Relaxed crystal structures

Zr4WN4 (I4/m), relaxed in r2SCAN:
{"group": "I4/m", "cell": {"a": 7.044, "c": 4.591}, "sites": [["Zr", "8h", 0.2022, 0.4028, 0], ["W", "2a", 0, 0, 0], ["N", "8h", 0.0977, 0.7035, 0]]}

Zr4MoN4 (I4/m), relaxed in r2SCAN:
{"group": "I4/m", "cell": {"a": 7.068, "c": 4.59}, "sites": [["Zr", "8h", 0.1998, 0.3978, 0], ["Mo", "2a", 0, 0, 0], ["N", "8h", 0.0995, 0.6987, 0]]}

Ti4WN4 (I4/m), relaxed in r2SCAN:
{"group": "I4/m", "cell": {"a": 6.628, "c": 4.248}, "sites": [["Ti", "8h", 0.198, 0.4025, 0], ["W", "2a", 0, 0, 0], ["N", "8h", 0.1009, 0.698, 0]]}

Hf4WN4 (I4/m), relaxed in r2SCAN:
{"group": "I4/m", "cell": {"a": 6.985, "c": 4.523}, "sites": [["Hf", "8h", 0.2038, 0.4013, 0], ["W", "2a", 0, 0, 0], ["N", "8h", 0.0988, 0.6971, 0]]}
